Relaxed structures from a DFT study of Te on O's site in ZrO2 (P21/c)

They can include metastable forms and reference structures, such as a clean host or a free molecule. Learned potentials proposed many of the starting structures, and made any amorphous part.

A periodic cell (O95TeZr48, charge +2), relaxed in HSE06:
144
Lattice="-4.2653 -10.3944 -5.2491 4.2653 -10.3944 5.2491 -11.1837 5.1972 5.2491" pbc="T T T"
Zr -3.334 -10.159 -3.748
O -4.957 -9.103 -2.802
O -4.489 -11.771 -2.532
O -4.485 -6.555 -2.513
O -2.619 -9.504 -1.858
O -2.588 -4.211 -1.863
O -2.589 -14.723 -1.817
O -7.78 -9.544 -1.846
Zr -6.027 -10.6 -1.538
Zr -6.095 -5.46 -1.546
Zr -3.774 -13.224 -1.069
Zr -8.971 -8.017 -1.088
Zr -3.803 -8.009 -1.109
O -2.08 -17.329 -0.807
O -7.223 -12.071 -0.818
O -2.089 -12.094 -0.785
O -12.385 -6.918 -0.796
O -7.252 -6.938 -0.811
O -2.106 -6.886 -0.779
O -5.373 -9.14 -0.152
O -5.368 -14.322 -0.122
O -0.221 -14.308 -0.114
O -10.537 -9.134 -0.095
O -0.222 -9.136 -0.112
O -5.425 -3.996 -0.115
O -10.569 -3.94 -0.116
O -0.241 -3.943 -0.103
O -4.898 -11.645 0.096
O -10.067 -6.477 0.122
O -4.915 -6.484 0.112
O -2.992 -3.501 0.69
O -3.059 -13.862 0.806
O -8.188 -8.701 0.772
O -3.036 -8.693 0.777
O -13.308 -3.475 0.805
O -8.249 -3.528 0.757
Zr -1.36 -17.956 1.098
Zr -1.345 -12.768 1.101
Zr -6.46 -12.745 1.082
Zr -11.636 -7.589 1.11
Zr -6.488 -7.577 1.091
Zr -1.333 -7.595 1.109
Zr -11.612 -2.369 1.123
Zr -6.595 -2.404 1.14
Zr -1.203 -2.565 1.192
Zr -4.264 -15.367 1.533
Zr 0.908 -15.364 1.51
Zr -9.387 -10.168 1.531
Zr -4.239 -10.17 1.512
Zr 0.922 -10.19 1.503
Zr -9.415 -4.996 1.525
Zr -4.237 -4.994 1.519
Zr 0.959 -5.046 1.539
Zr -4.401 0.254 1.598
O -2.513 -16.421 1.798
O -7.694 -11.299 1.839
O -2.539 -11.275 1.833
O -12.852 -6.103 1.828
O -7.699 -6.113 1.836
O -2.528 -6.097 1.839
O -2.603 -1.055 1.76
O -7.732 -0.902 1.865
O -0.708 -14.298 2.491
O -5.839 -14.241 2.5
O -10.968 -9.063 2.518
O -0.607 -9.086 2.527
O -5.81 -9.045 2.488
O -10.969 -3.868 2.52
O -5.793 -3.853 2.485
O -0.628 -3.921 2.539
O -5.895 1.363 2.546
O -5.351 -16.923 2.745
O -10.492 -11.712 2.746
O -5.358 -11.71 2.722
O -10.526 -6.53 2.75
O -5.348 -6.512 2.724
O -0.244 -11.768 2.768
O -0.211 -6.545 2.763
O -10.523 -1.333 2.757
O -5.399 -1.299 2.785
O 1.775 -9.455 3.33
O -8.664 -14.719 3.411
O -3.521 -14.721 3.416
O -8.611 -9.463 3.395
O -3.493 -9.483 3.409
O -8.613 -4.266 3.373
O -3.452 -4.261 3.363
O -8.655 0.873 3.425
Zr -6.931 -15.808 3.732
Zr -12.051 -10.612 3.74
Zr -6.905 -10.585 3.705
Zr -1.844 -10.635 3.747
Zr -12.085 -5.414 3.72
Zr -6.926 -5.402 3.704
Zr -1.794 -5.425 3.737
Zr -12.094 -0.227 3.718
Zr -6.956 -0.217 3.762
Zr 0.282 -13.351 4.13
Zr -4.73 -13.221 4.132
Zr -4.696 -8 4.14
Zr -9.845 -2.835 4.146
Zr -4.669 -2.788 4.113
Zr -9.803 2.352 4.146
Zr -9.748 -13.13 4.151
Zr -9.832 -8.01 4.153
Zr 0.431 -7.962 4.195
O -3.058 -12.115 4.434
O -8.098 -12.052 4.486
O -3.004 -6.879 4.464
O -8.165 -6.831 4.511
O -8.155 -1.695 4.479
Te 1.574 -10.923 4.892
O -11.292 -14.277 5.085
O -6.26 -9.113 5.117
O -6.218 -3.915 5.078
O -1.165 -9.122 5.153
O -5.798 -6.447 5.327
O -10.97 3.876 5.297
O -0.881 -11.721 5.449
O -10.938 -11.629 5.36
O -5.793 -11.648 5.371
O -10.942 -6.46 5.386
O -0.667 -6.452 5.352
O -10.946 -1.283 5.383
O -5.801 -1.262 5.373
O -9.055 -8.714 6.009
O -3.948 -8.672 6.049
O -9.026 -3.576 6.001
O -3.883 -3.471 5.987
O -9.089 1.684 6.048
O 1.094 -8.482 6.181
Zr -7.361 -7.584 6.332
Zr -2.234 -7.571 6.346
Zr -7.348 -2.368 6.306
Zr -5.024 -4.966 6.667
Zr -5.142 -10.167 6.77
O -8.588 -11.29 7.108
O -3.365 -6.046 7.053
O -8.555 -0.928 7.094
O -8.546 -6.193 7.268
O -6.598 -3.82 7.653
O -6.711 -9.055 7.763
O -6.073 -6.557 7.91
Zr -7.382 -5.281 8.818

A periodic cell (O95TeZr48), relaxed in HSE06:
144
Lattice="-4.2653 -10.3944 -5.2491 4.2653 -10.3944 5.2491 -11.1837 5.1972 5.2491" pbc="T T T"
Zr -3.337 -10.163 -3.705
O -4.965 -9.065 -2.76
O -4.458 -11.716 -2.525
O -4.503 -6.564 -2.521
O -2.628 -14.711 -1.806
O -7.816 -9.601 -1.754
O -2.62 -9.519 -1.819
O -2.668 -4.425 -1.797
Zr -6.054 -10.614 -1.539
Zr -6.038 -5.389 -1.53
Zr -3.819 -13.186 -1.11
Zr -8.945 -8.02 -1.11
Zr -3.824 -8.017 -1.109
O -2.18 -17.291 -0.766
O -7.236 -12.124 -0.812
O -2.084 -12.115 -0.81
O -12.345 -6.968 -0.812
O -7.225 -6.932 -0.839
O -2.084 -6.949 -0.821
O -0.11 -19.573 -0.116
O -5.405 -14.266 -0.127
O -0.242 -14.342 -0.117
O -0.231 -9.164 -0.125
O -10.52 -9.144 -0.098
O -5.391 -9.123 -0.13
O -0.162 -4.02 -0.081
O -10.539 -3.934 -0.108
O -5.359 -3.922 -0.14
O -4.918 -11.63 0.103
O -10.053 -6.459 0.134
O -4.921 -6.45 0.099
O -3.112 -13.816 0.823
O -8.216 -8.656 0.82
O -3.082 -8.655 0.798
O -13.318 -3.463 0.83
O -8.223 -3.475 0.799
O -3.074 -3.437 0.808
Zr -1.441 -17.96 1.143
Zr -1.359 -12.801 1.094
Zr -6.479 -12.749 1.088
Zr -11.61 -7.588 1.106
Zr -6.49 -7.578 1.084
Zr -1.372 -7.567 1.097
Zr -11.619 -2.387 1.113
Zr -6.506 -2.365 1.089
Zr -1.325 -2.401 1.07
O -3.324 -18.711 1.194
Zr 0.885 -15.411 1.519
Zr -9.398 -10.173 1.529
Zr -4.243 -10.168 1.528
Zr 0.9 -10.248 1.46
Zr -9.395 -4.979 1.529
Zr -4.291 -4.963 1.492
Zr 0.9 -4.99 1.544
Zr -4.254 0.257 1.529
Zr -4.264 -15.313 1.577
O -2.48 -16.32 1.795
O -7.685 -11.265 1.816
O -2.525 -11.239 1.809
O -12.804 -6.077 1.814
O -7.673 -6.067 1.811
O -2.568 -6.037 1.8
O -7.694 -0.891 1.84
O -2.524 -0.877 1.796
O -0.656 -14.287 2.503
O -5.836 -14.225 2.525
O -10.976 -9.082 2.522
O -5.824 -9.046 2.501
O -0.666 -8.992 2.478
O -10.964 -3.873 2.516
O -5.852 -3.849 2.491
O -0.685 -3.832 2.505
O -5.87 1.333 2.55
O -10.522 -11.759 2.746
O -0.276 -11.833 2.663
O -5.359 -11.71 2.733
O -10.497 -6.553 2.747
O -5.356 -6.523 2.719
O -0.293 -6.422 2.746
O -5.364 -1.321 2.748
O -5.368 -16.914 2.777
O -10.503 -1.362 2.758
O -8.653 -9.53 3.434
O -3.493 -9.497 3.43
O -3.561 -4.28 3.406
O -8.638 0.821 3.432
O -8.684 -14.755 3.452
O -3.511 -14.696 3.46
O -8.656 -4.33 3.45
Zr -12.093 -10.629 3.734
Zr -6.923 -10.603 3.715
Zr -1.757 -10.587 3.717
Zr -12.076 -5.426 3.712
Zr -6.93 -5.416 3.714
Zr -1.886 -5.31 3.718
Zr -12.079 -0.243 3.724
Zr -6.913 -0.233 3.74
Zr -6.934 -15.813 3.751
Zr 0.529 -13.231 4.123
Zr -4.686 -7.998 4.138
Zr -4.72 -2.773 4.146
Zr -9.808 -13.195 4.174
Zr -4.7 -13.186 4.163
Te 1.38 -10.007 4.223
Zr -9.842 -8.033 4.153
Zr -9.851 -2.83 4.173
Zr -9.78 2.274 4.172
O 2.49 -12.459 4.323
Zr 0.211 -7.677 4.26
O -8.102 -12.113 4.446
O -3.004 -12.077 4.432
O -8.121 -6.937 4.437
O -2.99 -6.884 4.441
O -8.129 -1.737 4.485
O -6.267 -9.132 5.119
O -6.262 -3.921 5.119
O -1.262 -9.028 5.168
O -10.936 -6.486 5.349
O -5.8 -6.443 5.327
O -10.991 -11.676 5.356
O -5.795 -11.651 5.369
O -0.738 -11.667 5.387
O -0.774 -6.324 5.431
O -10.95 -1.313 5.391
O -5.806 -1.269 5.38
O -10.799 3.884 5.374
O -3.933 -3.461 6.043
O -9.105 -8.682 6.071
O -3.994 -8.638 6.085
O -9.099 -3.514 6.116
O -9.037 1.667 6.066
Zr -7.369 -7.606 6.327
Zr -2.268 -7.589 6.407
Zr -7.381 -2.403 6.36
Zr -5.08 -4.973 6.714
Zr -5.138 -10.19 6.771
O -8.558 -11.28 7.061
O -8.46 -6.05 7.071
O -3.387 -6.023 7.066
O -8.59 -0.925 7.11
O -6.672 -3.918 7.747
O -6.716 -9.115 7.763
O -6.05 -6.675 7.904
Zr -7.37 -5.546 8.961

A periodic cell (O95TeZr48, charge -1, net moment 1 μB), relaxed in HSE06:
144
Lattice="-4.2653 -10.3944 -5.2491 4.2653 -10.3944 5.2491 -11.1837 5.1972 5.2491" pbc="T T T"
Zr -3.408 -10.202 -3.722
O -4.888 -8.961 -2.677
O -4.488 -11.796 -2.482
O -4.491 -6.502 -2.5
O -2.585 -14.75 -1.797
O -7.881 -9.497 -1.823
O -2.632 -9.546 -1.815
O -2.673 -4.465 -1.797
Zr -6.069 -10.539 -1.475
Zr -6.038 -5.378 -1.518
Zr -3.784 -13.223 -1.097
Zr -8.99 -7.975 -1.055
Zr -3.8 -7.991 -1.101
O -7.246 -12.066 -0.868
O -2.06 -17.346 -0.834
O -2.072 -12.132 -0.802
O -12.344 -6.961 -0.825
O -2.046 -6.972 -0.825
O -7.237 -6.896 -0.81
O -0.15 -19.517 -0.142
O -5.389 -14.28 -0.142
O -0.235 -14.335 -0.091
O -0.23 -9.158 -0.114
O -5.404 -9.105 -0.108
O -10.541 -3.942 -0.122
O -5.339 -3.916 -0.108
O -10.537 -9.149 -0.026
O -4.924 -11.625 0.118
O -10.077 -6.457 0.139
O -4.906 -6.45 0.117
O -3.071 -13.833 0.819
O -8.21 -8.655 0.823
O -3.068 -8.679 0.801
O -13.339 -3.513 0.815
O -8.231 -3.481 0.803
O -2.959 -3.522 0.757
Zr -1.091 -2.709 0.996
Te -2.32 -0.414 1.018
Zr -1.414 -17.948 1.107
Zr -6.486 -12.762 1.075
Zr -1.33 -12.769 1.11
Zr -11.656 -7.594 1.121
Zr -6.491 -7.558 1.098
Zr -1.333 -7.606 1.106
Zr -11.639 -2.409 1.083
Zr -6.513 -2.378 1.077
Zr -4.255 -15.354 1.525
Zr 0.884 -15.396 1.533
Zr -9.407 -10.176 1.545
Zr -4.26 -10.167 1.535
Zr 0.906 -10.176 1.531
Zr 0.995 -5.087 1.532
Zr -9.408 -4.981 1.533
Zr -4.239 -4.963 1.514
Zr -4.713 0.442 1.564
O -2.468 -16.343 1.792
O -7.677 -11.261 1.801
O -2.531 -11.271 1.816
O -12.848 -6.088 1.82
O -7.685 -6.067 1.821
O -2.526 -6.092 1.814
O -7.661 -0.841 1.799
O -5.829 -14.229 2.49
O -0.648 -14.217 2.526
O -10.981 -9.064 2.55
O -0.682 -9.077 2.502
O -5.839 -9.044 2.5
O -0.594 -3.972 2.507
O -10.976 -3.885 2.509
O -5.818 -3.853 2.496
O -5.321 -16.864 2.749
O -5.372 -11.719 2.73
O -0.199 -6.563 2.739
O -5.359 -6.517 2.728
O -10.513 -1.375 2.723
O -6.154 1.48 2.701
O -10.481 -11.741 2.754
O -0.179 -11.721 2.753
O -10.517 -6.545 2.751
O -5.408 -1.318 2.752
O -8.637 -14.705 3.414
O -3.506 -14.698 3.436
O -8.664 -9.527 3.448
O -3.532 -9.513 3.424
O 1.644 -9.521 3.442
O -8.652 -4.332 3.435
O -3.477 -4.266 3.382
O -8.723 0.788 3.457
Zr -6.931 -15.81 3.718
Zr -6.936 -10.611 3.721
Zr -1.804 -10.625 3.712
Zr -12.095 -5.42 3.717
Zr -6.932 -5.421 3.719
Zr -1.793 -5.417 3.716
Zr -12.075 -0.277 3.671
Zr -12.04 -10.622 3.754
Zr -6.96 -0.215 3.771
O 2.443 -12.475 4.048
Zr -4.715 -13.206 4.139
Zr 0.553 -13.214 4.114
Zr -4.702 -2.793 4.125
Zr -9.799 2.379 4.091
Zr -9.83 -13.228 4.154
Zr -9.846 -8.011 4.171
Zr -4.71 -8.007 4.153
Zr 0.449 -7.998 4.17
Zr -9.845 -2.835 4.16
O -8.111 -12.121 4.444
O -3.037 -12.115 4.421
O -8.12 -6.935 4.431
O -3.037 -6.855 4.442
O -8.137 -1.746 4.459
O -6.287 -9.131 5.114
O -1.291 -9.058 5.065
O -6.261 -3.93 5.114
O -11.301 1.125 5.07
O -0.8 -11.606 5.349
O -5.814 -6.449 5.35
O -0.701 -6.375 5.327
O -10.81 3.833 5.331
O -10.962 -11.662 5.381
O -5.804 -11.657 5.358
O -10.947 -6.469 5.375
O -10.934 -1.327 5.375
O -5.8 -1.273 5.382
O -3.937 -3.459 6.014
O -9.113 -8.656 6.09
O -3.987 -8.647 6.058
O 0.946 -8.309 6.144
O -9.099 -3.466 6.064
O -9.093 1.698 6.073
Zr -2.241 -7.524 6.338
Zr -7.347 -2.422 6.345
Zr -7.386 -7.571 6.361
Zr -5.136 -10.176 6.755
Zr -5.132 -4.975 6.76
O -8.562 -11.288 7.035
O -8.513 -5.991 7
O -3.41 -6.024 7.073
O -8.502 -0.905 7.083
O -6.714 -9.073 7.72
O -6.694 -3.878 7.746
O -6.194 -6.537 7.951
Zr -7.815 -5.456 8.973

A periodic cell (O95TeZr48, charge +2), relaxed in DD-r2SCAN (20.6% exact exchange):
144
Lattice="-4.2734 -10.3983 -5.2344 4.2734 -10.3983 5.2344 -11.1317 5.1992 5.2344" pbc="T T T"
Zr -3.344 -10.169 -3.735
O -4.967 -9.107 -2.786
O -4.479 -11.776 -2.527
O -4.477 -6.56 -2.51
O -2.612 -14.756 -1.786
O -7.785 -9.571 -1.815
O -2.64 -9.534 -1.827
O -2.604 -4.225 -1.839
Zr -6.021 -10.605 -1.528
Zr -6.087 -5.459 -1.539
Zr -3.773 -13.226 -1.062
Zr -8.955 -8.016 -1.083
Zr -3.802 -8.009 -1.104
O -2.067 -17.362 -0.818
O -7.195 -12.102 -0.823
O -2.072 -12.128 -0.801
O -12.336 -6.953 -0.815
O -7.217 -6.971 -0.831
O -2.092 -6.911 -0.793
O -5.365 -14.333 -0.111
O -0.235 -14.319 -0.102
O -10.519 -9.143 -0.086
O -5.369 -9.147 -0.141
O -0.235 -9.144 -0.102
O -5.424 -3.999 -0.104
O -10.553 -3.948 -0.107
O -0.252 -3.948 -0.096
O -4.88 -11.65 0.093
O -10.036 -6.479 0.118
O -4.897 -6.483 0.107
O -2.996 -3.488 0.704
O -3.072 -13.842 0.832
O -8.185 -8.679 0.794
O -3.047 -8.672 0.801
O -13.29 -3.453 0.828
O -8.252 -3.5 0.781
Zr -1.355 -17.971 1.098
Zr -6.439 -12.758 1.084
Zr -1.341 -12.78 1.102
Zr -11.602 -7.6 1.11
Zr -6.467 -7.588 1.089
Zr -1.328 -7.605 1.111
Zr -11.578 -2.378 1.122
Zr -6.576 -2.413 1.142
Zr -1.2 -2.567 1.198
Zr -4.251 -15.382 1.532
Zr 0.904 -15.375 1.51
Zr -9.36 -10.179 1.53
Zr -4.227 -10.18 1.51
Zr 0.92 -10.202 1.5
Zr 0.954 -5.053 1.538
Zr -9.389 -5.005 1.522
Zr -4.223 -5.002 1.517
Zr -4.388 0.246 1.601
O -2.484 -16.404 1.773
O -7.651 -11.279 1.816
O -2.508 -11.252 1.807
O -12.793 -6.082 1.804
O -7.655 -6.09 1.807
O -2.499 -6.077 1.818
O -2.589 -1.054 1.768
O -7.687 -0.875 1.838
O -0.709 -14.3 2.498
O -5.825 -14.247 2.504
O -10.94 -9.067 2.521
O -0.605 -9.091 2.532
O -5.796 -9.048 2.489
O -10.941 -3.87 2.522
O -5.777 -3.856 2.486
O -0.628 -3.92 2.542
O -5.88 1.361 2.549
O -5.324 -16.935 2.734
O -10.45 -11.719 2.736
O -5.328 -11.719 2.712
O -10.482 -6.537 2.739
O -5.318 -6.52 2.713
O -10.479 -1.337 2.745
O -0.229 -11.773 2.757
O -0.195 -6.552 2.753
O -5.375 -1.306 2.777
O 1.776 -9.474 3.33
O -8.658 -14.761 3.431
O -3.524 -14.759 3.434
O -8.595 -9.494 3.409
O -3.495 -9.517 3.426
O -8.598 -4.295 3.384
O -3.452 -4.289 3.381
O -8.645 0.839 3.444
Zr -6.902 -15.811 3.725
Zr -12.007 -10.614 3.734
Zr -6.874 -10.586 3.698
Zr -1.828 -10.636 3.739
Zr -12.039 -5.413 3.714
Zr -6.895 -5.401 3.693
Zr -1.777 -5.425 3.732
Zr -12.048 -0.223 3.71
Zr -6.926 -0.215 3.756
Zr 0.286 -13.347 4.127
Zr -4.708 -13.223 4.123
Zr -9.712 -13.132 4.141
Zr -9.795 -8.012 4.144
Zr -4.673 -8 4.131
Zr -9.807 -2.834 4.136
Zr -4.646 -2.785 4.107
Zr -9.763 2.353 4.136
Zr 0.441 -7.963 4.187
O -3.014 -12.154 4.396
O -2.962 -6.913 4.433
O -8.1 -1.725 4.445
O -8.04 -12.089 4.452
O -8.112 -6.859 4.478
Te 1.593 -10.92 4.883
O -11.249 -14.283 5.079
O -6.232 -9.122 5.11
O -1.151 -9.132 5.148
O -6.192 -3.922 5.07
O -10.884 -11.634 5.342
O -0.642 -6.455 5.336
O -5.757 -6.449 5.308
O -10.911 3.878 5.283
O -5.752 -11.652 5.352
O -0.86 -11.728 5.434
O -10.887 -6.463 5.367
O -10.891 -1.284 5.365
O -5.761 -1.263 5.357
O -9.026 -8.7 6.011
O -8.995 -3.56 6.002
O -3.874 -3.447 6
O -3.938 -8.649 6.06
O -9.064 1.709 6.058
O 1.094 -8.472 6.189
Zr -7.318 -7.596 6.316
Zr -2.207 -7.583 6.334
Zr -7.306 -2.376 6.291
Zr -4.987 -4.975 6.647
Zr -5.108 -10.18 6.754
O -3.31 -6.022 7.011
O -8.524 -11.273 7.071
O -8.492 -0.906 7.056
O -8.484 -6.182 7.233
O -6.555 -3.817 7.636
O -6.674 -9.058 7.749
O -6.022 -6.567 7.884
Zr -7.32 -5.283 8.797

A periodic cell (O95TeZr48), relaxed in DD-r2SCAN (20.6% exact exchange):
144
Lattice="-4.2734 -10.3983 -5.2344 4.2734 -10.3983 5.2344 -11.1317 5.1992 5.2344" pbc="T T T"
Zr -3.341 -10.173 -3.692
O -4.968 -9.072 -2.743
O -4.448 -11.727 -2.523
O -4.494 -6.572 -2.521
O -2.645 -14.741 -1.781
O -2.637 -9.551 -1.79
O -2.686 -4.45 -1.768
O -7.819 -9.632 -1.725
Zr -6.043 -10.619 -1.531
Zr -6.026 -5.391 -1.525
Zr -3.813 -13.19 -1.105
Zr -8.923 -8.021 -1.11
Zr -3.82 -8.018 -1.105
O -7.19 -6.962 -0.855
O -2.17 -17.317 -0.772
O -7.201 -12.159 -0.826
O -2.065 -12.148 -0.827
O -12.296 -7 -0.832
O -2.064 -6.98 -0.84
O -0.114 -19.579 -0.105
O -0.249 -14.352 -0.109
O -5.396 -14.279 -0.118
O -10.496 -9.153 -0.092
O -0.239 -9.171 -0.115
O -5.382 -9.132 -0.121
O -0.17 -4.025 -0.073
O -10.519 -3.943 -0.1
O -5.352 -3.928 -0.133
O -4.898 -11.636 0.098
O -10.018 -6.463 0.127
O -4.9 -6.454 0.093
O -3.117 -13.8 0.845
O -8.207 -8.638 0.839
O -3.089 -8.635 0.819
O -8.216 -3.456 0.817
O -3.076 -3.418 0.824
O -13.294 -3.439 0.853
Zr -1.434 -17.979 1.14
Zr -6.456 -12.763 1.09
Zr -1.349 -12.813 1.093
Zr -11.571 -7.6 1.103
Zr -6.466 -7.589 1.082
Zr -1.362 -7.578 1.094
Zr -11.58 -2.394 1.113
Zr -6.482 -2.377 1.086
Zr -1.314 -2.409 1.068
O -3.322 -18.713 1.218
Zr 0.886 -15.424 1.516
Zr 0.905 -10.257 1.456
Zr -9.367 -10.184 1.525
Zr -4.227 -10.18 1.523
Zr -9.364 -4.991 1.525
Zr -4.272 -4.973 1.488
Zr 0.902 -4.999 1.54
Zr -4.24 0.247 1.529
Zr -4.246 -15.331 1.573
O -2.451 -16.313 1.772
O -7.637 -11.246 1.791
O -2.493 -11.222 1.782
O -12.742 -6.058 1.789
O -7.627 -6.048 1.785
O -2.536 -6.018 1.774
O -7.647 -0.87 1.813
O -2.5 -0.868 1.787
O -0.65 -14.29 2.504
O -5.818 -14.233 2.526
O -10.942 -9.086 2.522
O -5.805 -9.051 2.502
O -0.664 -8.997 2.482
O -10.93 -3.875 2.518
O -5.831 -3.851 2.49
O -0.682 -3.836 2.506
O -5.85 1.332 2.549
O -10.475 -11.766 2.735
O -0.258 -11.839 2.652
O -5.327 -11.721 2.721
O -10.449 -6.56 2.734
O -5.323 -6.532 2.705
O -0.276 -6.432 2.733
O -10.457 -1.365 2.744
O -5.333 -1.327 2.735
O -5.339 -16.925 2.763
O -8.634 -9.563 3.447
O -3.489 -9.53 3.442
O -3.559 -4.315 3.422
O -8.619 0.792 3.445
O -8.672 -14.797 3.469
O -3.507 -14.733 3.471
O -8.635 -4.358 3.459
Zr -6.901 -15.817 3.742
Zr -12.045 -10.632 3.727
Zr -6.887 -10.605 3.706
Zr -1.741 -10.592 3.707
Zr -12.026 -5.427 3.704
Zr -6.895 -5.416 3.704
Zr -1.862 -5.311 3.71
Zr -12.032 -0.239 3.716
Zr -6.878 -0.232 3.731
Zr 0.544 -13.229 4.114
Zr -9.799 -8.035 4.142
Zr -4.658 -8 4.127
Zr -4.69 -2.773 4.134
Zr -9.765 -13.195 4.164
Zr -4.673 -13.192 4.151
Te 1.4 -10.011 4.213
Zr 0.224 -7.687 4.243
Zr -9.808 -2.829 4.16
Zr -9.737 2.276 4.159
O 2.512 -12.478 4.296
O -8.041 -12.149 4.412
O -2.963 -12.111 4.397
O -8.064 -6.966 4.406
O -2.944 -6.917 4.408
O -8.073 -1.763 4.453
O -6.235 -9.141 5.112
O -6.229 -3.928 5.109
O -1.241 -9.043 5.162
O -10.934 -11.681 5.336
O -5.752 -11.656 5.348
O -10.878 -6.489 5.328
O -5.756 -6.447 5.307
O -0.711 -11.678 5.367
O -0.746 -6.329 5.41
O -10.892 -1.312 5.371
O -5.763 -1.271 5.36
O -10.741 3.887 5.355
O -9.073 -8.665 6.076
O -3.976 -8.621 6.09
O -9.063 -3.499 6.112
O -3.918 -3.437 6.052
O -9.005 1.688 6.068
Zr -7.324 -7.618 6.313
Zr -7.333 -2.411 6.343
Zr -2.239 -7.598 6.393
Zr -5.04 -4.982 6.692
Zr -5.098 -10.202 6.753
O -8.489 -11.26 7.022
O -8.396 -6.036 7.034
O -3.332 -6.001 7.024
O -8.523 -0.908 7.075
O -6.673 -9.118 7.749
O -6.626 -3.915 7.728
O -5.996 -6.682 7.875
Zr -7.306 -5.543 8.936

A periodic cell (O95TeZr48, charge -1, net moment 1 μB), relaxed in DD-r2SCAN (20.6% exact exchange):
144
Lattice="-4.2734 -10.3983 -5.2344 4.2734 -10.3983 5.2344 -11.1317 5.1992 5.2344" pbc="T T T"
Zr -3.409 -10.203 -3.713
O -4.89 -8.96 -2.667
O -4.473 -11.796 -2.485
O -4.482 -6.503 -2.501
O -2.602 -14.776 -1.771
O -2.649 -9.57 -1.787
O -7.878 -9.514 -1.801
O -2.685 -4.478 -1.775
Zr -6.059 -10.536 -1.471
Zr -6.024 -5.371 -1.515
Zr -3.778 -13.218 -1.094
Zr -8.969 -7.967 -1.053
Zr -3.794 -7.984 -1.099
O -2.04 -17.371 -0.852
O -7.216 -12.084 -0.876
O -2.049 -12.158 -0.823
O -12.296 -6.98 -0.842
O -2.026 -6.992 -0.847
O -7.203 -6.916 -0.828
O -0.154 -19.516 -0.136
O -5.379 -14.284 -0.136
O -0.24 -14.337 -0.084
O -0.235 -9.158 -0.11
O -5.394 -9.106 -0.102
O -10.517 -3.94 -0.116
O -5.33 -3.915 -0.102
O -10.513 -9.15 -0.019
O -4.902 -11.623 0.109
O -10.042 -6.451 0.132
O -4.885 -6.445 0.11
O -3.076 -13.808 0.838
O -3.072 -8.652 0.817
O -8.199 -8.629 0.841
O -13.312 -3.482 0.836
O -2.952 -3.503 0.762
O -8.223 -3.449 0.823
Zr -1.081 -2.701 0.999
Te -2.317 -0.413 1.014
Zr -1.403 -17.958 1.102
Zr -6.462 -12.767 1.073
Zr -1.319 -12.774 1.106
Zr -11.618 -7.596 1.119
Zr -6.467 -7.56 1.095
Zr -1.323 -7.608 1.1
Zr -11.598 -2.406 1.081
Zr -6.488 -2.381 1.073
Zr -4.234 -15.361 1.518
Zr 0.888 -15.399 1.529
Zr -9.375 -10.18 1.542
Zr -4.242 -10.17 1.528
Zr 0.911 -10.177 1.522
Zr 0.996 -5.087 1.525
Zr -9.377 -4.983 1.528
Zr -4.219 -4.964 1.506
Zr -4.704 0.439 1.561
O -2.434 -16.323 1.763
O -7.632 -11.237 1.778
O -2.5 -11.245 1.785
O -12.786 -6.059 1.794
O -2.494 -6.069 1.789
O -7.638 -6.039 1.793
O -7.605 -0.802 1.767
O -5.808 -14.23 2.489
O -0.641 -14.213 2.527
O -10.946 -9.058 2.549
O -0.674 -9.071 2.498
O -5.82 -9.04 2.498
O -0.588 -3.964 2.505
O -10.941 -3.877 2.507
O -5.797 -3.851 2.494
O -5.288 -16.87 2.733
O -10.435 -11.743 2.742
O -5.339 -11.721 2.715
O -0.16 -11.72 2.735
O -0.179 -6.561 2.724
O -10.468 -6.543 2.735
O -5.325 -6.517 2.714
O -10.463 -1.37 2.707
O -5.382 -1.323 2.743
O -6.134 1.496 2.703
O -8.616 -14.731 3.426
O -3.498 -14.726 3.445
O -3.526 -9.535 3.432
O 1.645 -9.532 3.436
O -8.632 -4.356 3.447
O -3.466 -4.28 3.388
O -8.642 -9.551 3.46
O -8.7 0.768 3.47
Zr -6.895 -15.805 3.707
Zr -11.992 -10.616 3.745
Zr -6.899 -10.604 3.711
Zr -1.785 -10.62 3.697
Zr -12.044 -5.412 3.707
Zr -6.896 -5.414 3.709
Zr -1.77 -5.41 3.704
Zr -12.025 -0.262 3.66
Zr -6.925 -0.205 3.765
O 2.464 -12.482 4.007
Zr -9.787 -13.22 4.143
Zr -4.687 -13.202 4.125
Zr 0.569 -13.203 4.103
Zr -4.682 -7.999 4.141
Zr -9.801 -2.825 4.143
Zr -4.674 -2.785 4.114
Zr -9.753 2.389 4.077
Zr -9.802 -8.003 4.158
Zr 0.464 -7.993 4.156
O -8.051 -12.145 4.411
O -2.994 -12.142 4.383
O -8.061 -6.959 4.397
O -2.997 -6.872 4.412
O -8.076 -1.768 4.421
O -1.272 -9.06 5.049
O -6.254 -9.131 5.108
O -6.228 -3.929 5.105
O -11.253 1.13 5.06
O -5.756 -11.653 5.336
O -0.772 -11.612 5.321
O -5.77 -6.444 5.329
O -0.671 -6.372 5.305
O -10.756 3.847 5.307
O -10.902 -11.659 5.36
O -10.888 -6.463 5.351
O -10.876 -1.318 5.351
O -5.757 -1.267 5.364
O -3.917 -3.436 6.017
O -9.08 -8.629 6.093
O -3.968 -8.619 6.062
O 0.96 -8.293 6.138
O -9.067 -3.433 6.064
O -9.065 1.731 6.078
Zr -7.341 -7.574 6.347
Zr -2.208 -7.526 6.322
Zr -7.302 -2.422 6.328
Zr -5.093 -10.179 6.735
Zr -5.092 -4.977 6.74
O -8.491 -11.259 6.993
O -8.442 -5.962 6.955
O -3.355 -6 7.035
O -8.429 -0.869 7.037
O -6.666 -9.07 7.704
O -6.65 -3.872 7.73
O -6.138 -6.535 7.923
Zr -7.755 -5.445 8.944
